Relaxed structures from a DFT study of the intrinsic stacking fault on (111) in a random zinc-blende Ga0.667In0.333As alloy

They can include metastable forms and reference structures, such as a clean host or a free molecule. Learned potentials proposed many of the starting structures, and made any amorphous part.

The alloy (As72Ga48In24), relaxed in r2SCAN:
144
Lattice="12.3363 -7.1223 0 0 14.2447 0 2.056 1.1871 20.1735" pbc="T T T"
In 10.325 -5.883 0.381
Ga 8.244 -2.372 0.426
Ga 12.316 -2.365 0.411
Ga 10.278 1.116 0.425
Ga 2.013 1.2 0.429
Ga 6.144 1.178 0.418
In 8.181 4.719 0.43
Ga 4.076 4.761 0.399
In 2.082 8.277 0.394
Ga 6.181 8.343 0.422
Ga 0.059 11.871 0.366
In 4.143 11.858 0.432
As 12.443 4.791 2.827
As 8.222 -2.402 2.916
As 12.337 -2.357 2.907
As 6.123 1.028 2.86
As 10.316 1.035 2.87
As 1.88 1.129 2.903
As 4.088 4.883 2.877
As 6.187 8.379 2.915
As 8.102 4.812 3.026
As 2.204 8.264 3.015
As 10.251 8.489 2.986
As 4.108 11.823 3.055
Ga 6.178 -1.274 3.745
In 4.05 2.379 3.677
Ga 6.111 6.047 3.743
Ga 12.291 -4.68 3.771
Ga 10.268 -1.255 3.766
In 8.209 2.301 3.774
In 12.372 2.357 3.809
Ga 2.028 5.937 3.77
In 10.313 6.009 3.781
Ga 4.174 9.48 3.848
Ga 8.197 9.541 3.795
Ga 2.065 13.042 3.78
As 12.224 -4.646 6.249
As 6.189 -1.345 6.227
As 6.183 6.086 6.214
As 10.221 -1.196 6.275
As 4.126 2.37 6.277
As 1.896 5.99 6.262
As 4.124 9.457 6.329
As 8.228 9.501 6.294
As 2.069 12.929 6.269
As 8.347 2.312 6.379
As 12.311 2.388 6.444
As 10.435 6.053 6.395
Ga 8.219 -2.419 7.135
Ga 12.235 -2.345 7.113
Ga 2.042 8.32 7.094
Ga 6.204 8.356 7.134
Ga 4.14 11.819 7.069
In 6.193 1.092 7.216
Ga 10.308 1.117 7.183
In 1.988 1.179 7.152
In 4.091 4.817 7.152
In 8.277 4.801 7.195
Ga 12.36 4.756 7.176
Ga 10.278 8.39 7.165
As 2.09 8.289 9.55
As 4.221 11.964 9.544
As 8.181 -2.412 9.644
As 12.189 -2.423 9.605
As 12.234 4.851 9.625
As 6.337 8.231 9.612
As 10.151 1.076 9.655
As 10.285 8.354 9.673
As 6.141 1.158 9.845
As 2.029 1.363 9.771
As 4.288 4.677 9.77
As 8.27 4.708 9.832
Ga 12.282 -4.706 10.546
Ga 6.199 -1.207 10.534
Ga 10.192 -1.249 10.464
Ga 8.201 2.317 10.54
In 12.295 2.373 10.471
In 2.057 5.846 10.483
Ga 6.265 5.935 10.518
Ga 10.258 6.019 10.515
In 4.211 9.514 10.474
Ga 8.259 9.503 10.516
In 2.072 13.103 10.539
Ga 4.115 2.365 10.597
As 10.165 -1.267 12.93
As 12.307 -4.714 13.038
As 6.122 -1.23 13.022
As 8.248 2.213 12.988
As 6.298 6.019 12.952
As 10.318 6.107 12.989
As 8.217 9.527 13.024
As 3.992 2.282 13.056
As 12.477 2.437 13.08
As 2.088 5.778 13.088
As 4.155 9.621 13.1
As 2.042 13.051 13.155
Ga 10.257 -3.555 13.828
Ga 8.174 -0.107 13.806
In 6.155 3.554 13.839
Ga 8.259 7.184 13.828
Ga 4.092 -0.049 13.866
In 12.305 -0.049 13.863
Ga 2.019 3.487 13.927
In 10.28 3.626 13.866
Ga 12.364 7.19 13.854
Ga 2.124 10.712 13.928
Ga 6.207 10.705 13.909
In 4.15 7.14 13.952
As 10.309 -3.402 16.298
As 4.023 -0.084 16.324
As 8.193 -0.124 16.278
As 8.119 7.09 16.304
As 12.417 7.204 16.315
As 2.068 3.554 16.422
As 2.164 10.573 16.379
As 6.202 10.664 16.4
As 12.455 -0.032 16.461
As 10.135 3.649 16.475
As 6.1 3.68 16.456
As 4.137 7.109 16.578
Ga 8.243 -2.4 17.191
Ga 12.374 -2.353 17.218
Ga 2.088 1.191 17.181
In 6.126 1.182 17.228
Ga 6.192 8.314 17.228
In 10.237 8.375 17.16
Ga 4.132 11.832 17.164
In 10.262 1.15 17.26
Ga 4.068 4.759 17.319
Ga 8.116 4.8 17.267
In 12.387 4.751 17.253
Ga 2.104 8.274 17.274
As 4.067 11.901 19.621
As 8.343 -2.41 19.68
As 12.343 -2.241 19.688
As 2.152 1.13 19.655
As 14.311 1.125 19.732
As 8.091 4.688 19.739
As 6.303 8.264 19.692
As 6.145 1.293 19.842
As 4.067 4.754 19.804
As 10.208 8.367 19.766
As 10.24 1.184 19.874
As 12.437 4.674 19.876

The alloy (As72Ga48In24), relaxed in r2SCAN:
144
Lattice="12.3363 -7.1223 0 0 14.2447 0 -2.056 1.1871 20.1738" pbc="T T T"
In 10.317 -5.888 0.411
In 4.148 -2.384 0.427
Ga 8.232 -2.362 0.43
Ga 10.269 1.13 0.444
Ga 2.032 1.199 0.414
Ga 6.144 1.182 0.416
In 8.175 4.716 0.42
Ga -0.022 4.765 0.421
Ga 4.084 4.753 0.401
In 2.081 8.287 0.364
Ga 6.172 8.335 0.415
Ga 0.057 11.878 0.363
As 0.111 11.915 2.822
As 8.203 -2.38 2.919
As 6.126 1.042 2.861
As 1.918 1.124 2.881
As 10.302 1.059 2.894
As 0.01 4.78 2.917
As 4.114 4.871 2.881
As 6.177 8.368 2.905
As 10.246 -5.77 3.024
As 8.097 4.804 3.013
As 2.216 8.281 2.978
As 4.121 11.829 3.05
Ga -0.008 2.428 3.716
In 4.065 2.377 3.73
Ga 2.071 5.96 3.728
Ga 8.165 -4.688 3.765
Ga 6.161 -1.24 3.781
Ga 10.255 -1.243 3.76
In 8.187 2.314 3.831
Ga 6.128 6.045 3.767
In 10.304 5.973 3.801
In 0.057 9.479 3.8
Ga 4.175 9.488 3.838
Ga 2.076 13.039 3.76
As 8.089 -4.655 6.244
As 0.028 2.372 6.163
As 2.09 6.059 6.201
As 2.053 12.899 6.242
As 6.118 -1.186 6.285
As 10.126 -1.135 6.257
As 4.231 2.323 6.345
As 6.292 6.061 6.251
As 4.132 9.491 6.322
As 10.315 5.79 6.42
As 0.002 9.462 6.434
As 8.205 2.365 6.46
Ga 8.125 -2.35 7.111
Ga 10.262 1.18 7.14
In -0.012 4.795 7.122
Ga 8.203 4.756 7.137
Ga 2.1 8.333 7.131
In 10.228 8.331 7.126
Ga 4.107 11.834 7.125
In 2.075 1.109 7.192
Ga 6.186 1.125 7.18
In 4.183 4.8 7.19
Ga 6.163 8.361 7.167
Ga 0.045 11.812 7.17
As 8.073 -2.427 9.602
As 10.3 1.158 9.587
As 8.088 4.854 9.598
As 2.228 8.219 9.611
As 4.065 11.831 9.639
As 0.118 11.959 9.619
As 6.025 1.077 9.65
As 0.172 4.67 9.747
As 6.176 8.337 9.672
As 10.26 -5.742 9.752
As 2.02 1.162 9.828
As 4.161 4.708 9.826
Ga 8.172 -4.709 10.539
Ga 6.075 -1.251 10.457
In 10.279 -1.294 10.488
Ga 4.08 2.317 10.535
In 8.162 2.382 10.469
Ga 2.149 5.925 10.508
Ga 6.137 6.015 10.533
In 10.27 5.991 10.514
In 0.102 9.492 10.492
Ga 4.149 9.497 10.508
Ga 2.099 -1.197 10.554
Ga 0.002 2.368 10.6
As 6.054 -1.268 12.925
As 2.181 6.015 12.945
As 8.194 -4.717 13.033
As 4.131 2.214 12.984
As 6.202 6.105 13
As 4.106 9.527 13.019
As 2.017 13.022 13.035
As 10.312 -1.351 13.091
As -0.122 2.284 13.057
As 8.36 2.439 13.079
As 10.257 5.93 13.138
As 0.044 9.615 13.113
Ga 4.069 -0.104 13.811
In 2.04 3.554 13.84
Ga 4.141 7.184 13.824
Ga 6.147 10.689 13.825
Ga 10.24 -3.639 13.933
In 8.194 -0.051 13.861
In 6.164 3.622 13.867
Ga 10.346 3.593 13.922
Ga 8.252 7.19 13.857
Ga 2.098 10.705 13.908
Ga -0.027 14.195 13.858
In 0.037 7.133 13.958
As 6.202 -3.402 16.297
As 4.094 -0.124 16.28
As 4.01 7.09 16.299
As 8.31 7.206 16.318
As -0.089 14.165 16.317
As 10.294 -3.567 16.429
As 10.391 3.453 16.374
As 2.096 10.664 16.398
As 8.346 -0.035 16.462
As 6.028 3.649 16.474
As 1.988 3.681 16.454
As 0.025 7.11 16.583
Ga 10.313 -5.929 17.188
Ga 8.263 -2.355 17.233
In 2.021 1.18 17.214
Ga 2.082 8.311 17.224
In 6.128 8.375 17.159
Ga 0.023 11.837 17.156
Ga 4.136 11.843 17.19
In 6.158 1.154 17.265
Ga 10.325 1.155 17.277
Ga -0.043 4.761 17.324
Ga 4.006 4.799 17.258
In 8.279 4.752 17.252
As -0.046 11.913 19.611
As 4.23 -2.414 19.678
As 8.225 -2.242 19.709
As -1.964 1.139 19.664
As 10.187 1.133 19.737
As 3.978 4.685 19.727
As 2.187 8.256 19.685
As 2.042 1.29 19.826
As -0.046 4.758 19.809
As 6.093 8.367 19.765
As 6.128 1.192 19.878
As 8.324 4.679 19.874

The alloy (As72Ga48In24), relaxed in r2SCAN:
144
Lattice="12.3363 -7.1223 0 0 14.2447 0 0 -2.3741 20.1746" pbc="T T T"
In 10.327 -5.887 0.393
In 4.15 -2.395 0.429
Ga 8.246 -2.379 0.431
Ga 12.321 -2.368 0.431
Ga 10.266 1.112 0.431
Ga 2.019 1.213 0.422
Ga 6.139 1.181 0.429
In 8.17 4.719 0.398
Ga 4.083 4.759 0.387
In 2.081 8.264 0.375
Ga 6.186 8.323 0.422
Ga 0.047 11.868 0.371
As 0.095 11.914 2.833
As 8.231 -2.407 2.92
As 6.125 1.046 2.876
As 10.301 1.038 2.877
As 1.896 1.154 2.892
As 0.017 4.764 2.936
As 4.108 4.879 2.863
As 6.193 8.347 2.918
As 10.252 -5.759 3
As 8.084 4.818 2.987
As 2.21 8.243 2.99
As 4.127 -2.428 3.051
Ga 6.195 -1.26 3.738
Ga 2.077 -1.183 3.706
In 4.058 2.399 3.718
Ga 8.183 -4.714 3.797
Ga 12.294 -4.691 3.795
Ga 10.276 -1.254 3.777
In 8.209 2.335 3.787
Ga 2.071 5.924 3.781
Ga 6.112 6.019 3.791
In 10.277 5.997 3.778
In 0.05 9.46 3.78
Ga 4.177 9.455 3.809
As 2.055 -1.185 6.158
As 6.295 -1.231 6.211
As 8.154 -4.75 6.293
As 12.19 -4.679 6.28
As 10.259 -1.187 6.288
As 4.153 2.517 6.331
As 2.06 5.891 6.286
As 6.162 5.951 6.298
As 4.13 9.334 6.272
As 8.375 2.489 6.394
As 10.164 6.027 6.394
As 0.022 9.366 6.406
Ga 10.18 -5.883 7.136
In 4.142 -2.429 7.144
Ga 8.243 -2.415 7.11
Ga 12.313 -2.347 7.068
Ga 4.139 4.814 7.146
Ga 2.093 8.231 7.106
In 2.035 1.232 7.151
In 6.249 1.202 7.21
Ga 10.287 1.16 7.156
Ga 8.193 4.818 7.201
In 12.304 4.755 7.198
Ga 6.162 8.268 7.161
As 0.019 4.747 9.528
As 10.131 -5.967 9.622
As 8.085 -2.465 9.6
As 10.164 1.271 9.612
As 4.271 4.681 9.624
As 2.175 8.39 9.57
As 8.213 4.782 9.699
As 6.13 8.271 9.66
As 4.085 -2.391 9.795
As 2.218 1.104 9.77
As 6.214 1.132 9.84
As 12.324 4.929 9.806
Ga 8.133 -4.785 10.453
Ga 6.141 -1.252 10.534
In 10.222 -1.194 10.474
In 0.001 2.303 10.478
Ga 4.201 2.369 10.498
Ga 8.199 2.443 10.524
In 2.141 5.945 10.493
Ga 6.194 5.943 10.538
Ga 10.222 5.983 10.544
In 0.007 9.528 10.525
Ga 4.148 9.492 10.526
Ga 2.073 -1.199 10.618
As 8.106 -4.815 12.924
As 4.241 2.458 12.938
As 6.191 -1.356 12.982
As 8.263 2.54 12.995
As 6.159 5.97 13.038
As 10.249 5.971 13.036
As 4.066 9.463 13.018
As 1.946 -1.281 13.07
As 10.418 -1.131 13.082
As 0.034 2.222 13.085
As 12.319 2.363 13.148
As 2.094 6.057 13.113
Ga 6.116 -3.668 13.815
In 4.106 -0.003 13.838
Ga 6.201 3.621 13.823
Ga 8.204 7.139 13.822
Ga 12.301 -7.194 13.922
In 10.249 -3.614 13.87
In 8.222 0.058 13.864
Ga 10.31 3.629 13.854
Ga 0.063 7.151 13.932
Ga 4.147 7.152 13.908
Ga 2.032 10.631 13.869
In 2.098 3.575 13.956
As 6.137 -3.684 16.286
As 6.066 3.531 16.297
As 10.365 3.647 16.315
As 8.257 7.294 16.293
As 1.968 10.602 16.328
As 0.015 -0.002 16.42
As 0.107 7.014 16.384
As 4.146 7.111 16.4
As 10.397 -3.59 16.467
As 4.044 0.123 16.453
As 8.08 0.087 16.472
As 2.082 3.554 16.579
In 8.184 4.822 17.145
Ga 10.323 -5.912 17.227
In 4.071 -2.375 17.231
Ga 4.14 4.756 17.219
Ga 2.074 8.274 17.172
Ga 6.189 8.283 17.196
Ga 0.033 11.879 17.186
In 8.204 -2.408 17.268
Ga 2.012 1.204 17.316
Ga 6.06 1.239 17.257
In 10.329 1.192 17.252
Ga 0.045 4.713 17.279
As 2.006 8.337 19.63
As 10.292 -5.806 19.699
As 12.245 -2.443 19.738
As 6.03 1.118 19.724
As 4.25 4.698 19.68
As 8.159 4.807 19.75
As 6.292 8.259 19.686
As 0.098 11.813 19.663
As 4.088 -2.273 19.847
As 2.012 1.199 19.8
As 8.175 -2.383 19.883
As 10.374 1.106 19.873

The alloy (As72Ga48In24), relaxed in r2SCAN:
144
Lattice="12.3363 -7.1223 0 0 14.2447 0 -2.056 1.1871 20.1715" pbc="T T T"
In 10.324 -5.893 0.406
In 4.158 -2.386 0.428
Ga 8.255 -2.373 0.435
Ga 10.28 1.116 0.445
Ga 2.019 1.2 0.414
Ga 6.146 1.176 0.429
In 8.166 4.71 0.434
Ga -0.01 4.764 0.421
Ga 4.081 4.758 0.389
In 2.089 8.286 0.38
Ga 6.18 8.338 0.427
Ga 0.047 11.874 0.364
As 0.089 11.923 2.824
As 8.242 -2.399 2.925
As 6.125 1.036 2.877
As 10.317 1.041 2.894
As 1.894 1.132 2.882
As 0.026 4.778 2.92
As 4.098 4.881 2.865
As 6.182 8.377 2.919
As 10.254 -5.773 3.016
As 8.072 4.803 3.03
As 2.218 8.282 2.996
As 4.132 11.835 3.052
Ga -0.025 2.441 3.744
In 4.046 2.387 3.689
Ga 2.071 13.041 3.725
Ga 8.189 -4.705 3.787
Ga 6.203 -1.266 3.756
Ga 10.292 -1.257 3.782
In 8.207 2.303 3.807
Ga 2.071 5.961 3.755
In 10.276 5.983 3.802
Ga 6.095 6.051 3.763
In 0.056 9.487 3.793
Ga 4.176 9.497 3.839
As 6.314 -1.282 6.23
As -0.101 2.434 6.195
As 2.08 6.083 6.232
As 6.109 6.092 6.238
As 2.025 12.929 6.179
As 10.321 -1.214 6.284
As 4.09 2.371 6.285
As 4.15 9.532 6.311
As 8.207 9.496 6.269
As 8.32 2.263 6.416
As 10.121 5.857 6.411
As 0.021 9.51 6.417
Ga 10.237 -3.582 7.072
In 4.143 -0.093 7.126
Ga 8.274 -0.092 7.132
Ga 0.019 7.129 7.09
Ga 4.101 7.213 7.13
Ga 8.142 7.17 7.122
Ga 2.103 10.664 7.124
Ga 6.203 10.66 7.138
In -0.034 14.232 7.148
Ga 10.293 3.517 7.158
In 2.001 3.635 7.193
In 6.189 3.626 7.173
As 10.272 -3.782 9.559
As 8.113 -0.112 9.6
As 10.296 3.552 9.585
As 0.111 7.032 9.562
As 4.087 7.181 9.628
As 8.077 7.184 9.614
As 6.175 10.673 9.645
As 2.226 10.79 9.612
As 0.154 0.045 9.765
As 4.125 0.01 9.758
As 2.025 3.558 9.825
As 6 3.68 9.797
In 10.296 -1.317 10.445
Ga 6.117 -1.244 10.484
In 8.166 2.366 10.5
Ga 2.116 5.944 10.463
Ga 6.09 6.041 10.519
In 10.259 5.99 10.515
In 0.11 9.499 10.484
Ga 4.149 9.519 10.5
Ga 8.189 9.492 10.487
Ga 2.13 -1.177 10.572
Ga -0.019 2.356 10.551
Ga 4.061 2.354 10.555
As 2.188 6.021 12.918
As 8.207 -4.728 13.005
As 6.069 -1.266 12.955
As 4.109 2.214 13.009
As -0.144 2.283 13.028
As 6.18 6.117 12.999
As 4.109 9.535 13.023
As 10.338 -1.356 13.063
As 8.361 2.429 13.111
As 10.241 5.933 13.146
As 0.047 9.626 13.114
As 2.016 13.032 13.056
Ga 4.074 -0.104 13.834
In 2.013 3.563 13.832
Ga 4.13 7.194 13.833
Ga 6.162 10.681 13.822
Ga 10.238 -3.638 13.922
In 8.222 -0.064 13.871
In 6.154 3.627 13.864
Ga 10.345 3.595 13.93
In 0.05 7.139 13.948
Ga 8.237 7.191 13.86
Ga 2.101 10.713 13.915
Ga -0.039 14.202 13.858
As 6.208 -3.408 16.296
As 4.093 -0.121 16.298
As 4.002 7.092 16.305
As 8.299 7.206 16.32
As -0.093 14.169 16.317
As 10.292 -3.567 16.417
As 10.391 3.459 16.383
As 1.978 3.683 16.448
As 2.095 10.67 16.405
As 8.354 -0.038 16.47
As 6.023 3.65 16.474
As 0.026 7.113 16.574
Ga 10.308 -5.929 17.18
Ga 8.268 -2.359 17.232
In 2.015 1.185 17.22
Ga 2.079 8.317 17.227
In 6.122 8.373 17.168
Ga 0.023 11.842 17.165
Ga 4.143 11.841 17.193
In 6.163 1.155 17.269
Ga 10.332 1.157 17.277
Ga -0.048 4.763 17.316
Ga 3.999 4.797 17.257
In 8.272 4.752 17.257
As -0.044 11.913 19.622
As 4.245 -2.416 19.682
As 8.242 -2.249 19.704
As 10.202 1.13 19.736
As 3.974 4.678 19.728
As 2.194 8.262 19.686
As -1.964 15.377 19.653
As 2.039 1.291 19.835
As -0.044 4.755 19.799
As 6.096 8.361 19.774
As 6.134 1.184 19.885
As 8.317 4.671 19.88

The alloy (As72Ga48In24), relaxed in r2SCAN:
144
Lattice="12.3363 -7.1223 0 0 14.2447 0 0 -2.3741 20.1747" pbc="T T T"
In 10.325 -5.887 0.406
In 4.157 -2.382 0.435
Ga 8.251 -2.373 0.439
Ga 12.326 -2.358 0.432
Ga 10.28 1.119 0.436
Ga 2.016 1.204 0.421
Ga 6.146 1.176 0.425
In 8.161 4.717 0.412
Ga 4.081 4.763 0.388
In 2.084 8.291 0.382
Ga 6.18 8.343 0.42
Ga 0.049 11.879 0.361
As 0.1 11.927 2.818
As 8.238 -2.407 2.93
As 6.138 1.033 2.87
As 10.327 1.038 2.882
As 1.895 1.135 2.892
As 0.024 4.776 2.935
As 4.101 4.882 2.866
As 6.182 8.376 2.913
As 10.255 -5.777 3.017
As 8.069 4.798 3.004
As 2.208 8.29 2.999
As 4.139 -2.406 3.059
Ga 2.08 -1.199 3.733
In 4.061 2.382 3.678
Ga 8.188 -4.717 3.794
Ga 12.306 -4.685 3.768
Ga 6.209 -1.26 3.769
Ga 10.281 -1.254 3.779
In 8.222 2.305 3.786
Ga 2.074 5.969 3.756
Ga 6.103 6.05 3.756
In 10.272 5.97 3.773
In 0.044 9.502 3.802
Ga 4.175 9.498 3.833
As 12.219 -4.688 6.227
As 2.033 -1.313 6.187
As 6.318 -1.264 6.25
As 2.083 6.111 6.23
As 6.128 6.093 6.231
As 8.201 -4.759 6.278
As 10.296 -1.19 6.276
As 4.121 2.365 6.271
As 4.145 9.539 6.301
As 8.338 2.278 6.393
As 12.328 2.418 6.43
As 10.106 5.838 6.377
Ga 12.334 0.029 7.049
In 12.275 -7.17 7.122
Ga 6.197 -3.577 7.123
Ga 10.21 -3.549 7.071
In 2.028 3.644 7.126
Ga 8.166 7.15 7.144
Ga 4.133 7.221 7.116
Ga 2.092 10.659 7.128
In 4.142 -0.088 7.159
Ga 8.264 -0.045 7.164
Ga 10.263 3.539 7.228
In 6.219 3.627 7.156
As 0.012 7.095 9.499
As 10.162 -3.657 9.555
As 6.177 -3.545 9.618
As 8.064 0.085 9.649
As 4.268 7.215 9.605
As 2.2 10.727 9.617
As -0.001 -0.213 9.733
As 2.164 3.486 9.729
As 10.152 3.611 9.688
As 8.214 7.112 9.653
As 4.092 -0.02 9.803
As 6.151 3.628 9.782
Ga 8.157 -4.785 10.434
In 12.317 -4.847 10.508
Ga 6.136 -1.225 10.493
In 10.218 -1.187 10.464
Ga 4.178 2.356 10.521
Ga 8.163 2.428 10.522
Ga 10.227 5.926 10.539
In 2.144 5.977 10.521
In 0.015 9.519 10.487
Ga 4.175 9.522 10.482
Ga 2.069 -1.245 10.562
Ga 6.198 5.981 10.555
As 8.117 -4.822 12.919
As 6.185 -1.356 12.959
As 1.929 -1.303 13.035
As 4.241 2.43 12.966
As 8.243 2.52 13.003
As 10.244 5.945 13.041
As 4.077 9.482 12.995
As 10.425 -1.128 13.081
As 0.036 2.21 13.113
As 12.318 2.364 13.127
As 6.159 5.979 13.06
As 2.102 6.076 13.142
Ga 6.128 -3.664 13.803
In 4.089 -0.035 13.84
Ga 6.194 3.617 13.837
Ga 8.21 7.136 13.833
Ga 12.296 -7.214 13.922
In 10.252 -3.612 13.876
In 8.216 0.04 13.871
Ga 10.3 3.606 13.853
Ga 0.061 7.16 13.939
Ga 4.155 7.176 13.917
Ga 2.033 10.625 13.859
In 2.102 3.578 13.957
As 6.144 -3.683 16.277
As 6.064 3.529 16.31
As 10.361 3.634 16.315
As 8.264 7.288 16.303
As 1.967 10.598 16.318
As 0.016 -0.012 16.419
As 0.105 7.018 16.39
As 4.15 7.118 16.407
As 10.402 -3.594 16.475
As 4.038 0.109 16.454
As 8.077 0.077 16.478
As 2.085 3.551 16.582
Ga 10.329 -5.917 17.234
In 4.071 -2.386 17.228
Ga 4.138 4.76 17.226
In 8.186 4.816 17.158
Ga 2.076 8.278 17.171
Ga 6.196 8.289 17.195
Ga 0.031 11.871 17.179
In 8.208 -2.415 17.275
Ga 2.011 1.198 17.318
Ga 6.055 1.232 17.256
In 10.323 1.186 17.262
Ga 0.051 4.715 17.28
As 2.012 8.356 19.626
As 10.298 -5.803 19.709
As 12.257 -2.432 19.739
As 6.027 1.118 19.725
As 4.246 4.709 19.688
As 6.296 8.275 19.684
As 0.092 11.82 19.654
As 4.091 -2.267 19.842
As 2.011 1.198 19.804
As 8.154 4.81 19.766
As 8.188 -2.378 19.889
As 10.372 1.114 19.882

The alloy (As72Ga48In24), relaxed in r2SCAN:
144
Lattice="12.3363 -7.1223 0 0 14.2447 0 2.056 1.1871 20.1746" pbc="T T T"
In 10.319 -5.894 0.393
Ga 8.25 -2.376 0.427
Ga 12.325 -2.36 0.418
Ga 10.274 1.114 0.433
Ga 2.015 1.203 0.415
Ga 6.147 1.178 0.42
In 8.164 4.709 0.418
Ga 4.079 4.765 0.393
In 2.081 8.286 0.399
Ga 6.18 8.34 0.432
Ga 0.049 11.874 0.365
In 4.151 11.863 0.442
As 12.44 4.8 2.826
As 8.243 -2.406 2.914
As 12.363 -2.343 2.916
As 6.141 1.042 2.866
As 10.317 1.035 2.879
As 1.896 1.143 2.884
As 4.1 4.895 2.871
As 6.193 8.376 2.926
As 8.079 4.796 3.011
As 2.213 8.293 3.019
As 10.256 8.462 3.002
As 4.136 11.844 3.068
Ga 12.3 -4.679 3.739
Ga 6.216 -1.256 3.748
In 4.061 2.394 3.665
Ga 2.074 13.06 3.744
Ga 10.286 -1.261 3.765
In 8.222 2.305 3.805
In 12.369 2.366 3.804
Ga 2.062 5.968 3.77
Ga 6.113 6.044 3.765
In 10.281 5.97 3.783
Ga 4.19 9.5 3.847
Ga 8.205 9.536 3.791
As 12.206 -4.683 6.19
As 6.338 -1.261 6.22
As 6.14 6.077 6.239
As 2.021 12.952 6.202
As 10.303 -1.21 6.262
As 4.113 2.375 6.256
As 2.057 6.091 6.252
As 4.164 9.534 6.316
As 8.231 9.499 6.278
As 8.332 2.265 6.416
As 12.302 2.389 6.431
As 10.117 5.84 6.39
Ga 10.239 -3.544 7.114
In 4.172 -0.08 7.118
Ga 12.304 0.004 7.103
In 2.003 3.608 7.131
In 12.263 7.12 7.148
Ga 4.123 7.191 7.091
Ga 8.176 7.17 7.131
Ga 2.072 10.647 7.054
Ga 6.238 10.686 7.112
Ga 8.291 -0.074 7.156
Ga 10.254 3.54 7.245
In 6.205 3.606 7.188
As 2.081 10.691 9.503
As 10.286 -3.579 9.633
As 12.221 -0.107 9.579
As 8.235 -0.007 9.645
As 4.213 7.042 9.559
As 8.194 7.183 9.631
As 6.331 10.776 9.602
As 4.259 0.027 9.747
As 2.038 3.338 9.734
As 10.12 3.66 9.709
As 6.142 3.561 9.824
As 12.213 7.186 9.769
Ga 10.217 -1.242 10.449
Ga 6.246 -1.182 10.534
Ga 8.185 2.334 10.501
In 12.294 2.377 10.457
In 2.065 5.837 10.479
Ga 6.223 5.95 10.465
Ga 10.19 6.014 10.515
In 4.204 9.509 10.473
Ga 8.26 9.521 10.5
Ga 12.276 -4.743 10.576
Ga 4.117 2.333 10.579
In 2.062 13.081 10.559
As 10.177 -1.263 12.931
As 6.29 6.018 12.92
As 6.139 -1.212 13.03
As 8.232 2.202 12.966
As 10.275 6.096 12.999
As 8.22 9.532 13.024
As 12.301 -4.724 13.068
As 3.982 2.269 13.05
As 12.481 2.438 13.078
As 2.111 5.781 13.091
As 4.156 9.63 13.106
As 2.028 13.046 13.179
Ga 10.257 -3.55 13.839
Ga 8.188 -0.104 13.82
In 6.144 3.553 13.823
Ga 8.234 7.188 13.834
Ga 4.09 -0.054 13.872
In 12.321 -0.05 13.863
Ga 2.021 3.487 13.93
In 10.266 3.609 13.857
Ga 12.338 7.175 13.864
Ga 2.122 10.709 13.942
Ga 6.213 10.716 13.904
In 4.163 7.149 13.958
As 10.31 -3.398 16.307
As 4.026 -0.082 16.329
As 8.202 -0.12 16.289
As 8.111 7.094 16.306
As 12.409 7.199 16.324
As 2.073 3.555 16.423
As 6.098 3.681 16.441
As 2.167 10.574 16.392
As 6.205 10.672 16.399
As 12.463 -0.033 16.464
As 10.135 3.644 16.469
As 4.143 7.114 16.582
Ga 8.244 -2.397 17.199
Ga 12.381 -2.354 17.228
Ga 2.084 1.19 17.179
In 6.13 1.186 17.226
Ga 6.192 8.323 17.235
In 10.232 8.376 17.163
Ga 4.135 11.837 17.173
In 10.271 1.151 17.267
In 12.383 4.746 17.258
Ga 4.072 4.761 17.316
Ga 8.113 4.797 17.254
Ga 2.108 8.274 17.282
As 4.067 11.909 19.63
As 8.344 -2.413 19.689
As 12.351 -2.248 19.7
As 2.146 1.131 19.653
As 14.311 1.128 19.74
As 8.08 4.68 19.724
As 6.3 8.27 19.697
As 6.147 1.293 19.841
As 4.069 4.758 19.8
As 10.201 8.362 19.769
As 10.241 1.18 19.88
As 12.429 4.67 19.88
